Relaxed structures: Zn0.5Cd0.5Se/Cd0.625Mg0.375S on InP(001)

Each layer is strained to the substrate's lattice, and an alloy is one quasirandom cell.

A superlattice of the two layers (Cd29Mg7S24Se24Zn12), relaxed in r2SCAN:
96
Lattice="8.3226 0 0 0 8.3226 0 0 0 34.4611" pbc="T T T"
Zn 0.032 0.024 0.796
Cd 0.038 4.148 0.824
Cd 4.126 4.144 0.848
Cd 4.124 0.016 0.855
Se 6.369 0.103 2.233
Se 1.948 8.319 2.345
Se 6.25 4.067 2.377
Se 2.075 4.168 2.485
Zn 2.045 2.041 3.738
Zn 6.29 2.042 3.726
Zn 2.045 6.283 3.755
Cd 6.296 6.294 3.774
Se 4.167 1.959 5.005
Se 0.005 2.078 5.133
Se 4.047 6.349 5.148
Se 0.134 6.239 5.276
Zn 0.037 0.039 6.527
Zn 4.125 0.038 6.52
Zn 0.036 4.115 6.539
Cd 4.118 4.106 6.544
Se 6.244 0.006 7.789
Se 2.08 0.126 7.915
Se 6.361 4.162 7.931
Se 1.954 4.049 8.058
Zn 2.046 2.039 9.448
Cd 2.032 6.298 9.445
Cd 6.305 2.031 9.471
Cd 6.301 6.299 9.461
Se 4.05 2.07 10.835
Se 0.137 1.934 10.993
Se 4.162 6.243 10.975
Se 0.009 6.369 11.136
Cd 4.106 0.044 12.513
Cd 0.045 4.106 12.486
Cd 4.097 4.107 12.492
Zn 0.045 0.035 12.56
Se 6.331 0.13 13.933
Se 6.232 4.032 14.01
Se 1.985 0.008 14.083
Se 2.071 4.157 14.161
Zn 6.241 2.059 15.439
Cd 6.238 6.265 15.402
Zn 2.063 2.063 15.468
Zn 2.065 6.264 15.45
Se 4.159 2.107 16.786
Se 8.307 2.072 16.792
Se 4.052 6.207 16.876
Se 0.091 6.251 16.88
Cd 0.019 0.028 18.447
Cd 4.135 0.024 18.397
Cd 0.014 4.134 18.427
Mg 4.131 4.134 18.368
S 6.156 4.156 19.747
S 6.226 0.004 19.845
S 2.155 4.139 19.809
S 2.089 0.018 19.908
Cd 6.215 6.213 21.25
Cd 2.103 2.11 21.34
Cd 6.215 2.11 21.261
Cd 2.101 6.212 21.293
S 8.294 2.149 22.717
S 8.302 6.174 22.698
S 4.187 2.086 22.79
S 4.177 6.237 22.769
Mg 4.191 4.167 24.073
Mg 8.289 4.166 24.088
Mg 4.187 8.318 24.061
Cd 8.28 8.317 24.081
S 2.085 4.162 25.31
S 2.145 0 25.39
S 6.235 4.163 25.432
S 6.161 0 25.509
Cd 2.115 2.109 26.806
Mg 6.214 2.105 26.782
Cd 2.116 6.215 26.804
Mg 6.214 6.219 26.78
S 8.259 2.094 28.116
S 8.259 6.231 28.108
S 4.232 2.171 28.223
S 4.234 6.153 28.216
Cd 8.299 8.32 29.543
Mg 4.184 4.166 29.649
Cd 8.293 4.166 29.586
Cd 4.193 8.32 29.554
S 2.11 4.179 30.967
S 6.207 4.167 31.044
S 2.077 8.31 30.953
S 6.253 8.318 31.033
Cd 2.064 2.073 32.391
Cd 2.056 6.257 32.446
Cd 6.275 2.071 32.485
Cd 6.269 6.253 32.502
S 4.136 2.082 33.845
S 0.044 1.971 33.933
S 4.145 6.24 33.887
S 0.02 6.36 33.978
